Relaxed structures from a DFT study of one Mo atom on free-standing monolayer 1T-PtSe2 with one Pt vacancy

They can include metastable forms and reference structures, such as a clean host or a free molecule. Learned potentials proposed many of the starting structures, and made any amorphous part.

A slab (MoPt15Se32, net moment 2 μB), relaxed in r2SCAN+rVV10:
48
Lattice="14.737 0 0 -7.3685 12.7626 0 0 0 17" pbc="T T F"
Se 1.861 1.086 6.541
Se -3.702 10.602 6.545
Se 5.549 1.056 6.596
Se 12.842 1.059 6.593
Se 11.051 4.187 6.617
Se 3.707 4.257 6.643
Se -1.836 7.392 6.609
Se 9.172 7.432 6.616
Se 0.065 10.587 6.637
Se 9.282 1.001 6.662
Se -0.009 4.225 6.651
Se 7.377 4.238 6.66
Se 1.846 7.411 6.716
Se 5.513 7.44 6.681
Se 3.718 10.55 6.707
Se 7.452 12.45 7.478
Pt 5.666 9.591 7.826
Pt 11.049 6.338 7.931
Pt -1.856 9.54 7.903
Pt -3.681 12.74 7.878
Pt 0.015 12.723 7.947
Pt 9.223 3.138 7.965
Pt 1.836 3.164 7.957
Pt 5.533 3.16 7.966
Pt 12.908 3.153 7.985
Pt -0.021 6.338 7.989
Pt 7.361 6.338 7.988
Pt -5.439 9.528 7.969
Pt 3.713 12.695 8.019
Pt 3.658 6.347 8.061
Pt 1.829 9.522 8.057
Se -5.419 11.604 9.241
Se -1.882 11.673 9.218
Se 3.681 2.075 9.257
Se 7.369 2.076 9.284
Se 11.071 2.089 9.316
Se 1.791 5.219 9.325
Se -1.869 5.27 9.285
Se 5.527 5.279 9.33
Se 9.227 5.273 9.28
Se -3.616 8.448 9.266
Se -0.087 8.471 9.314
Se 7.403 8.521 9.251
Se 1.854 11.675 9.324
Se 5.516 11.565 9.405
Se 0.022 2.422 9.48
Se 3.187 8.219 9.748
Mo 5.213 9.334 10.459

A slab (MoPt15Se32), relaxed in r2SCAN+rVV10:
48
Lattice="14.737 0 0 -7.3685 12.7626 0 0 0 17" pbc="T T F"
Se 2.145 1.046 6.796
Se 12.601 1.044 6.798
Se 5.552 1.042 6.925
Se 9.193 1.041 6.926
Se 0.004 4.073 7.01
Se 3.67 4.223 7.041
Se 7.372 4.19 6.955
Se 11.074 4.222 7.04
Se 0.003 10.538 7.025
Se -1.835 7.344 7.069
Se 1.842 7.344 7.069
Se -3.685 10.539 7.114
Se 3.692 10.538 7.115
Se 7.371 11.897 7.063
Se 5.593 7.604 7.295
Se 9.151 7.604 7.295
Pt 1.852 2.993 8.298
Pt 12.893 2.992 8.298
Pt 5.548 3.164 8.304
Pt 9.197 3.163 8.305
Pt -3.579 12.726 8.324
Pt 0.003 12.712 8.284
Pt 3.586 12.726 8.325
Pt 0.004 6.221 8.353
Pt 3.68 6.317 8.421
Pt 11.064 6.317 8.42
Pt 7.372 6.355 8.441
Pt -1.812 9.473 8.392
Pt 1.819 9.473 8.392
Pt -5.434 9.675 8.678
Pt 5.441 9.674 8.679
Mo 7.372 11.801 9.355
Se 0.004 1.709 9.618
Se 3.741 2.071 9.642
Se 7.372 2.074 9.61
Se 11.004 2.071 9.642
Se -1.812 5.106 9.667
Se 1.819 5.107 9.667
Se 5.546 5.251 9.708
Se 9.199 5.251 9.708
Se 0.003 8.354 9.705
Se -1.773 11.645 9.67
Se 1.78 11.645 9.67
Se -3.576 8.395 9.791
Se 3.583 8.396 9.791
Se -5.02 11.689 10.091
Se 5.028 11.689 10.092
Se 7.372 9.362 10.204

A slab (MoPt15Se32, net moment 2 μB), relaxed in r2SCAN+rVV10:
48
Lattice="14.737 0 0 -7.3685 12.7626 0 0 0 17" pbc="T T F"
Se 5.512 1.023 7.137
Se 9.232 1.023 7.137
Se 1.942 1.102 7.066
Se 12.802 1.102 7.065
Se 0.004 4.226 7.132
Se 3.693 4.195 7.108
Se 7.372 4.219 7.141
Se 11.051 4.195 7.109
Se -1.835 7.407 7.118
Se 1.843 7.407 7.118
Se 5.557 7.443 7.148
Se 9.187 7.443 7.148
Mo 7.372 10.416 7.093
Se -3.729 10.596 7.131
Se 0.004 10.621 7.094
Se 3.736 10.596 7.131
Se 7.372 12.581 8.339
Pt 3.676 6.336 8.443
Pt 11.068 6.336 8.443
Pt -1.837 9.534 8.433
Pt 1.845 9.534 8.433
Pt 1.839 3.166 8.469
Pt 5.528 3.151 8.462
Pt 9.216 3.151 8.462
Pt 12.905 3.166 8.469
Pt 7.372 6.342 8.479
Pt 0.004 6.353 8.46
Pt -5.486 9.508 8.539
Pt 5.493 9.508 8.539
Pt -3.689 12.729 8.462
Pt 0.004 12.725 8.455
Pt 3.697 12.728 8.461
Se 3.686 2.092 9.794
Se 7.372 2.088 9.79
Se 11.058 2.092 9.794
Se -1.851 5.295 9.771
Se 1.859 5.295 9.771
Se 5.519 5.281 9.783
Se 9.225 5.281 9.783
Se 0.004 8.493 9.757
Se 7.372 8.476 9.819
Se -1.857 11.653 9.769
Se 1.864 11.653 9.769
Se 0.004 2.372 9.935
Se -3.51 8.38 9.886
Se 3.517 8.379 9.885
Se -5.439 11.594 9.857
Se 5.447 11.594 9.856

A slab (MoPt15Se32), relaxed in r2SCAN+rVV10:
48
Lattice="14.737 0 0 -7.3685 12.7626 0 0 0 17" pbc="T T F"
Se 1.807 1.009 6.983
Se 5.48 1.01 7.032
Se 12.746 1.054 7.038
Se 3.69 4.254 7.012
Se 5.805 7.725 7.004
Se -3.794 10.54 7.037
Se 9.207 0.99 7.096
Se -0.062 4.197 7.063
Se 7.345 4.224 7.073
Se 11.022 4.157 7.082
Se -1.879 7.362 7.076
Se 1.803 7.406 7.11
Se 9.159 7.386 7.093
Pt 7.006 10.137 7.117
Se -0.028 10.577 7.075
Se 3.68 10.545 7.18
Se 7.312 12.3 8.003
Pt 1.809 3.134 8.339
Pt -3.752 12.693 8.339
Pt 5.489 3.145 8.369
Pt 9.178 3.123 8.413
Pt 12.875 3.139 8.449
Pt -0.049 6.31 8.42
Pt 7.355 6.343 8.435
Pt 11.018 6.309 8.406
Pt 3.639 6.352 8.423
Pt -1.908 9.512 8.363
Pt -0.05 12.704 8.394
Pt 1.769 9.501 8.482
Pt 9.167 9.45 8.464
Pt 3.656 12.695 8.475
Mo 5.304 9.413 8.938
Se 3.64 2.061 9.663
Se 7.307 2.07 9.711
Se 1.794 5.19 9.685
Se 9.17 5.237 9.74
Se -1.883 5.253 9.746
Se 5.481 5.274 9.708
Se -3.687 8.438 9.735
Se -0.111 8.445 9.742
Se -1.938 11.645 9.675
Se 11.021 2.072 9.768
Se -5.463 11.554 9.753
Se 1.78 11.658 9.766
Se 0.027 2.524 9.969
Se 3.37 8.286 10.017
Se 7.444 8.364 9.962
Se 5.364 11.615 9.989

A slab (MoPt15Se32), relaxed in r2SCAN+rVV10:
48
Lattice="14.737 0 0 -7.3685 12.7626 0 0 0 17" pbc="T T F"
Pt 5.084 9.285 6.814
Se 3.35 10.908 6.919
Se 5.64 6.974 6.957
Se 3.699 4.18 7.25
Se 5.51 1.026 7.253
Se 1.853 1.077 7.262
Se 9.238 1.089 7.287
Se 12.893 1.116 7.251
Se 0.018 4.233 7.316
Se 7.424 4.184 7.302
Se 11.065 4.208 7.304
Se -1.819 7.412 7.272
Se 1.878 7.424 7.253
Se 9.204 7.441 7.286
Se -3.716 10.584 7.27
Se -0.014 10.608 7.251
Se 7.414 12.426 8.251
Pt 1.858 9.582 8.545
Pt 11.075 0.005 8.573
Pt 5.54 3.135 8.596
Pt 1.847 3.171 8.644
Pt 3.722 6.318 8.556
Pt 7.408 6.306 8.61
Pt -3.658 6.359 8.608
Pt 0.03 6.368 8.607
Pt -1.84 9.545 8.593
Pt -3.7 12.726 8.586
Pt 0.005 12.739 8.576
Pt -1.8 3.189 8.663
Pt 9.245 3.159 8.666
Pt -5.473 9.511 8.675
Mo 5.458 9.407 9.153
Se 3.696 2.081 9.934
Se 7.371 2.076 9.942
Se -1.814 5.314 9.949
Se 1.872 5.298 9.929
Se 5.54 5.259 9.917
Se 0.036 8.502 9.915
Se -5.457 11.592 9.944
Se -1.857 11.682 9.898
Se 1.873 11.693 9.881
Se 11.114 2.076 9.985
Se 9.251 5.312 9.974
Se 7.476 8.403 10.04
Se -3.596 8.451 9.966
Se 5.451 11.626 10.007
Se 3.501 8.352 10.085
Se 0.032 2.47 10.186

A slab (MoPt15Se32), relaxed in r2SCAN+rVV10:
48
Lattice="14.737 0 0 -7.3685 12.7626 0 0 0 17" pbc="T T F"
Se -3.573 10.546 6.89
Se 1.939 1.032 7.033
Se 12.869 1.061 7.038
Se -1.788 7.367 7.04
Se 1.898 7.379 7.038
Se 0.067 10.576 7.029
Se 5.468 0.938 7.096
Se 9.246 1.012 7.059
Se 0.048 4.185 7.098
Se 3.716 4.154 7.053
Se 7.383 4.189 7.076
Se 11.069 4.199 7.052
Se 5.614 7.426 7.064
Se 9.222 7.48 7.095
Se 3.782 10.585 7.056
Pt 7.497 10.567 7.062
Pt -1.771 9.498 8.345
Se 7.362 12.555 8.341
Pt 1.875 3.122 8.427
Pt 5.541 3.09 8.395
Pt 9.237 3.137 8.396
Pt -1.813 3.157 8.417
Pt -3.642 6.345 8.383
Pt 0.055 6.322 8.388
Pt 3.742 6.314 8.356
Pt 7.421 6.344 8.404
Pt 1.912 9.511 8.36
Pt 5.586 9.513 8.441
Pt -3.71 12.588 8.422
Pt 0.024 12.689 8.379
Pt 3.712 12.711 8.393
Mo -5.308 9.78 8.516
Se 3.704 1.984 9.719
Se 7.397 2.048 9.717
Se 11.075 2.081 9.727
Se 5.562 5.236 9.697
Se -1.81 5.283 9.708
Se 1.913 5.269 9.706
Se 9.259 5.273 9.711
Se 3.717 8.428 9.706
Se 0.061 8.456 9.691
Se 7.452 8.465 9.733
Se -1.813 11.595 9.71
Se 1.892 11.636 9.692
Se 0.014 2.228 9.848
Se -3.509 8.415 9.797
Se 5.404 11.555 9.84
Se -5.42 11.636 10.109

A slab (MoPt15Se32), relaxed in r2SCAN+rVV10:
48
Lattice="14.737 0 0 -7.3685 12.7626 0 0 0 17" pbc="T T F"
Se -1.844 7.406 6.502
Se 1.865 7.408 6.51
Se 5.602 7.377 6.523
Se 9.162 7.371 6.51
Se 0.023 10.586 6.547
Se 5.502 0.957 6.625
Se 3.681 4.099 6.57
Se 7.378 4.102 6.575
Se 11.065 4.142 6.574
Se 0.012 4.219 6.62
Se -3.784 10.593 6.567
Se 3.825 10.575 6.627
Se 9.364 0.936 6.677
Se 13.06 1.017 6.778
Se 1.615 0.895 6.87
Pt 3.712 6.304 7.813
Pt 11.039 6.341 7.825
Pt -1.875 9.53 7.835
Pt 5.524 3.079 7.934
Pt 9.246 3.085 7.932
Pt 7.385 6.256 7.875
Pt 0.013 6.384 7.864
Pt 1.894 9.522 7.861
Pt 9.154 9.455 7.91
Pt 0.037 12.68 7.912
Pt -1.821 3.24 8.018
Pt 1.822 3.152 8.014
Pt 5.572 9.41 7.993
Pt -3.741 12.666 7.977
Pt 3.831 12.663 8.044
Mo 7.009 12.338 8.314
Se 5.519 5.236 9.197
Se 9.238 5.237 9.195
Se -1.871 5.424 9.218
Se 1.889 5.363 9.196
Se 3.608 8.337 9.216
Se 7.4 8.35 9.225
Se -3.644 8.421 9.171
Se 0.001 8.492 9.181
Se -1.828 11.617 9.207
Se 1.885 11.618 9.235
Se 3.671 2.045 9.299
Se 7.386 2.037 9.258
Se 11.11 2.084 9.339
Se -5.508 11.478 9.287
Se 5.276 11.204 9.635
Se -0.001 2.891 9.674
Se -0.382 0.766 10.498

A slab (MoPt15Se32), relaxed in r2SCAN+rVV10:
48
Lattice="14.737 0 0 -7.3685 12.7626 0 0 0 17" pbc="T T F"
Se 12.734 1.027 6.971
Se 1.866 1.155 7.11
Se 5.502 1.07 7.17
Se 9.16 1.058 7.15
Se 0.027 4.226 7.182
Se 11.116 4.189 7.197
Se 3.696 4.275 7.177
Se 7.38 4.265 7.171
Se -1.845 7.428 7.173
Se 1.825 7.438 7.186
Se 9.226 7.439 7.183
Se 5.539 7.474 7.18
Se -3.71 10.646 7.172
Se -0.029 10.631 7.172
Se 3.657 10.616 7.169
Se 7.359 10.702 7.202
Pt 3.645 0.016 8.487
Mo 14.558 0.295 8.501
Pt 12.957 3.068 8.5
Pt 1.877 3.228 8.533
Pt 5.534 3.201 8.496
Pt 9.218 3.18 8.491
Pt 11.066 6.344 8.499
Pt -0.007 6.362 8.508
Pt 3.693 6.404 8.502
Pt 7.374 6.394 8.505
Pt -1.868 9.566 8.493
Pt 1.817 9.563 8.503
Pt 5.52 9.607 8.513
Pt 9.188 9.596 8.5
Pt 3.622 12.744 8.467
Pt -0.036 12.759 8.497
Se 3.703 2.134 9.831
Se 7.37 2.131 9.813
Se 11.05 2.083 9.817
Se -1.83 5.223 9.802
Se 5.532 5.333 9.827
Se 9.214 5.305 9.825
Se 1.86 5.351 9.849
Se -3.699 8.485 9.816
Se -0.028 8.496 9.828
Se 3.678 8.526 9.829
Se 7.36 8.529 9.827
Se -5.591 11.733 9.798
Se -1.886 11.695 9.819
Se 1.805 11.692 9.823
Se 5.422 11.717 9.89
Se 0.1 2.242 10.029

A slab (MoPt15Se32), relaxed in r2SCAN+rVV10:
48
Lattice="14.737 0 0 -7.3685 12.7626 0 0 0 17" pbc="T T F"
Se 3.676 4.133 6.638
Se 7.366 4.146 6.643
Se 11.057 4.133 6.638
Se -1.851 7.397 6.576
Se 1.846 7.397 6.577
Se 5.577 7.399 6.6
Se 9.155 7.399 6.6
Se -0.002 10.589 6.604
Se 5.465 0.985 6.687
Se 9.267 0.985 6.687
Se -0.002 4.194 6.68
Se -3.777 10.595 6.666
Se 3.773 10.595 6.666
Se 1.647 0.889 6.955
Se 13.086 0.889 6.955
Pt 3.699 6.33 7.898
Pt 11.033 6.33 7.898
Pt -0.002 6.362 7.933
Pt -1.872 9.522 7.915
Pt 1.867 9.522 7.915
Pt 5.516 3.108 7.994
Pt 9.217 3.108 7.994
Pt 7.366 6.292 7.955
Pt 5.574 9.481 8.033
Pt 9.159 9.481 8.033
Pt -0.002 12.693 7.964
Pt -1.826 3.171 8.075
Pt 1.821 3.171 8.075
Pt -3.705 12.68 8.069
Pt 3.701 12.68 8.07
Mo 7.366 12.057 8.224
Se -0.002 8.476 9.247
Se 7.366 2.051 9.315
Se 5.51 5.258 9.272
Se 9.222 5.258 9.272
Se -1.881 5.355 9.263
Se 1.877 5.355 9.263
Se -3.624 8.395 9.265
Se 3.62 8.395 9.265
Se 7.366 8.388 9.307
Se -1.822 11.613 9.289
Se 1.818 11.613 9.289
Se 3.674 2.074 9.378
Se 11.058 2.074 9.378
Se -5.334 11.398 9.513
Se 5.329 11.398 9.513
Se -0.002 2.806 9.716
Se -0.003 0.63 10.424

A slab (Pt15Se32), relaxed in r2SCAN+rVV10:
47
Lattice="14.737 0 0 -7.3685 12.7626 0 0 0 17" pbc="T T F"
Se -3.626 10.582 6.417
Se 5.62 1.03 6.532
Se -1.794 7.349 6.538
Se 9.216 7.39 6.537
Se 0.087 10.572 6.527
Se 9.312 1.005 6.598
Se 12.799 1.129 6.624
Se 7.367 4.21 6.585
Se 11.112 4.184 6.627
Se 1.888 7.352 6.567
Se 5.55 7.438 6.647
Se 3.816 10.602 6.631
Se 0.019 4.099 6.7
Se 3.635 4.096 6.66
Se 1.56 0.684 6.941
Pt -5.528 9.575 7.732
Pt -1.808 9.51 7.795
Pt -3.557 12.682 7.809
Pt 5.557 3.114 7.927
Pt 9.232 3.143 7.905
Pt 0.036 6.305 7.91
Pt 3.707 6.287 7.92
Pt 7.404 6.341 7.913
Pt -3.67 6.358 7.881
Pt 1.916 9.505 7.878
Pt 0.06 12.699 7.868
Pt 5.634 9.526 7.998
Pt 3.72 12.719 7.997
Pt 1.812 2.985 8.076
Pt 12.877 3.165 8.055
Se -5.696 11.809 8.719
Se 7.406 2.054 9.218
Se 1.869 5.223 9.246
Se 9.239 5.284 9.22
Se -3.63 8.518 9.153
Se 0.033 8.45 9.186
Se 7.502 8.52 9.176
Se -1.781 11.598 9.159
Se 1.848 11.603 9.245
Se 3.768 1.963 9.268
Se 11.018 2.087 9.313
Se 5.562 5.254 9.255
Se -1.845 5.373 9.288
Se 3.647 8.391 9.267
Se 5.265 11.506 9.473
Se -0.1 2.43 9.629
Se 14.008 0.352 10.583
